Relaxed crystal structures

NaSi2N3 (P61), relaxed in r2SCAN:
{"group": "P6_1", "cell": {"a": 5.506, "c": 14.204}, "sites": [["Na", "6a", 0.2928, -0.0263, 0], ["Si", "6a", -0.0481, 0.3326, 0.0288], ["Si", "6a", 0.6558, 0.6766, 0.0223], ["N", "6a", 0.3067, 0.8678, 0.1519], ["N", "6a", 0.885, 0.3007, 0.1569], ["N", "6a", 0.7278, 0.7337, 0.1439]]}

LiSi2N3 (P61), relaxed in r2SCAN:
{"group": "P6_1", "cell": {"a": 5.277, "c": 14.195}, "sites": [["Li", "6a", 0.3143, -0.0144, 0], ["Si", "6a", -0.0204, 0.3392, 0.0082], ["Si", "6a", 0.6691, 0.6735, 0.0035], ["N", "6a", 0.3241, 0.9399, 0.1355], ["N", "6a", 0.9364, 0.3191, 0.1347], ["N", "6a", 0.7037, 0.7102, 0.1272]]}

NaSi2N3 (P31), relaxed in r2SCAN:
{"group": "P3_1", "cell": {"a": 5.453, "c": 7.302}, "sites": [["Na", "3a", 0.8072, 0.901, 0], ["Si", "3a", 0.1327, 0.5454, 0.0318], ["Si", "3a", 0.4703, 0.2442, 0.0299], ["N", "3a", 0.6879, 0.9101, 0.291], ["N", "3a", 0.1039, 0.4912, 0.2808], ["N", "3a", 0.5208, 0.3222, 0.2702]]}

NaSi2N3 (P31), relaxed in r2SCAN:
{"group": "P3_1", "cell": {"a": 5.471, "c": 29.122}, "sites": [["Na", "3a", -0.0027, 0.0062, 0], ["Si", "3a", 0.3411, 0.6594, 0.0045], ["Si", "3a", 0.6791, 0.3602, 0.0042], ["N", "3a", 0.8893, 0.0029, 0.0814], ["N", "3a", 0.7275, 0.4168, 0.0641], ["N", "3a", 0.3071, 0.5901, 0.0644], ["Na", "3a", 0.3147, 0.0047, 0.0883], ["Si", "3a", 0.6352, 0.6613, 0.0882], ["Si", "3a", 0.9766, 0.3436, 0.0889], ["N", "3a", 0.4282, 0.0023, 0.1663], ["N", "3a", -0.0029, 0.4401, 0.1471], ["N", "3a", 0.5585, 0.5632, 0.1468], ["Na", "3a", -0.0179, 0.0024, 0.1681], ["Si", "3a", 0.3271, 0.6589, 0.173], ["Si", "3a", 0.6715, 0.3452, 0.1731], ["N", "3a", 0.8762, 0.0037, 0.2488], ["N", "3a", 0.7501, 0.4466, 0.2312], ["N", "3a", 0.3038, 0.5595, 0.2312], ["Na", "3a", 0.3049, 0.0036, 0.2457], ["Si", "3a", 0.6338, 0.6636, 0.2564], ["Si", "3a", 0.9735, 0.3421, 0.258], ["N", "3a", 0.4188, -0.0032, 0.3186], ["N", "3a", -0.0075, 0.4291, 0.319], ["N", "3a", 0.5599, 0.5655, 0.3144]]}

NaSi5N7 (P63mc), relaxed in r2SCAN:
{"group": "P6_3mc", "cell": {"a": 5.631, "c": 9.136}, "sites": [["Na", "2b", "1/3", "2/3", 0.625], ["Si", "2b", "1/3", "2/3", -0.0006], ["Si", "2a", 0, 0, 0.0677], ["Si", "6c", 0.1748, 0.8252, 0.3095], ["N", "2a", 0, 0, 0.3712], ["N", "6c", 0.5026, 0.4974, 0.3763], ["N", "6c", 0.1689, 0.8311, 0.1211]]}

GeSi7N16 (R-3), relaxed in r2SCAN:
{"group": "R-3", "cell": {"a": 6.323, "c": 15.47}, "sites": [["Ge", "3a", 0, 0, 0], ["Si", "3b", 0, 0, 0.5], ["Si", "9e", 0.5, 0, 0], ["Si", "9d", 0.5, 0, 0.5], ["N", "6c", 0, 0, 0.2017], ["N", "6c", 0, 0, 0.2975], ["N", "18f", 0.7609, 0.039, 0.9305], ["N", "18f", 0.7709, 0.04, 0.4325]]}

NaLiSi4N6 (P31), relaxed in r2SCAN:
{"group": "P3_1", "cell": {"a": 5.397, "c": 28.863}, "sites": [["Na", "3a", -0.0003, -0.0001, 0], ["Si", "3a", 0.3419, 0.6617, 0.0042], ["Si", "3a", 0.6735, 0.353, 0.004], ["N", "3a", 0.9252, 0.0029, 0.081], ["N", "3a", 0.7094, 0.3925, 0.0648], ["N", "3a", 0.3154, 0.614, 0.0651], ["Li", "3a", 0.3212, 0.0021, 0.0914], ["Si", "3a", 0.6438, 0.6641, 0.0884], ["Si", "3a", 0.9824, 0.3409, 0.0888], ["N", "3a", 0.4201, 0.0025, 0.1612], ["N", "3a", -0.004, 0.4327, 0.1475], ["N", "3a", 0.5652, 0.5714, 0.1473], ["Na", "3a", -0.0069, 0.0026, 0.1677], ["Si", "3a", 0.3276, 0.6641, 0.1724], ["Si", "3a", 0.6665, 0.3404, 0.1724], ["N", "3a", 0.9147, 0.0039, 0.248], ["N", "3a", 0.728, 0.4173, 0.2318], ["N", "3a", 0.3121, 0.5892, 0.2319], ["Li", "3a", 0.3203, 0.0023, 0.2501], ["Si", "3a", 0.6434, 0.6662, 0.2562], ["Si", "3a", 0.9804, 0.3404, 0.2573], ["N", "3a", 0.4197, -0.0016, 0.3166], ["N", "3a", -0.005, 0.4273, 0.3177], ["N", "3a", 0.5676, 0.5718, 0.3149]]}

SrSi4N6 (Cm), relaxed in r2SCAN:
{"group": "Cm", "cell": {"a": 5.614, "b": 9.432, "c": 4.882, "beta": 90.16}, "sites": [["Sr", "2a", 0.164, 0, 0], ["Si", "4b", 0.3985, 0.1753, 0.4891], ["Si", "4b", 0.6843, 0.1714, 0.9851], ["N", "2a", 0.34, 0, 0.5095], ["N", "2a", 0.7225, 0, 0.0231], ["N", "4b", 0.4181, 0.2312, 0.1429], ["N", "4b", 0.6618, 0.2336, 0.6501]]}

KLiSi4N6 (Cm), relaxed in r2SCAN:
{"group": "Cm", "cell": {"a": 5.63, "b": 9.454, "c": 4.889, "beta": 90.16}, "sites": [["K", "2a", 0.164, 0, 0], ["Li", "2a", 0.736, 0, 0.5018], ["Si", "4b", 0.3846, 0.1754, 0.4831], ["Si", "4b", 0.6776, 0.1719, 0.9898], ["N", "2a", 0.3448, 0, 0.5106], ["N", "2a", 0.7101, 0, 0.0427], ["N", "4b", 0.4141, 0.2347, 0.1431], ["N", "4b", 0.6635, 0.219, 0.6397]]}

LiSi2N3 (P31), relaxed in r2SCAN:
{"group": "P3_1", "cell": {"a": 5.295, "c": 28.589}, "sites": [["Li", "3a", -0.0122, -0.0067, 0], ["Si", "3a", 0.3431, 0.6624, 0.0026], ["Si", "3a", 0.6726, 0.3513, 0.0025], ["N", "3a", 0.9413, 0.0009, 0.0735], ["N", "3a", 0.7067, 0.3819, 0.0638], ["N", "3a", 0.3208, 0.6189, 0.064], ["Li", "3a", 0.3171, 0.0004, 0.0881], ["Si", "3a", 0.656, 0.6683, 0.086], ["Si", "3a", 0.9881, 0.3322, 0.0865], ["N", "3a", 0.3836, 0.0005, 0.1588], ["N", "3a", -0.0039, 0.3962, 0.1469], ["N", "3a", 0.5997, 0.6039, 0.1467], ["Li", "3a", -0.0024, 0.0014, 0.1685], ["Si", "3a", 0.3293, 0.6661, 0.1705], ["Si", "3a", 0.6642, 0.3346, 0.1705], ["N", "3a", 0.9306, 0.0025, 0.2405], ["N", "3a", 0.7245, 0.4036, 0.2307], ["N", "3a", 0.3209, 0.5992, 0.2307], ["Li", "3a", 0.3172, 0.0011, 0.2475], ["Si", "3a", 0.6565, 0.6701, 0.2538], ["Si", "3a", 0.9881, 0.3333, 0.2548], ["N", "3a", 0.385, -0.0013, 0.3163], ["N", "3a", -0.0033, 0.3944, 0.3166], ["N", "3a", 0.6021, 0.6048, 0.3141]]}
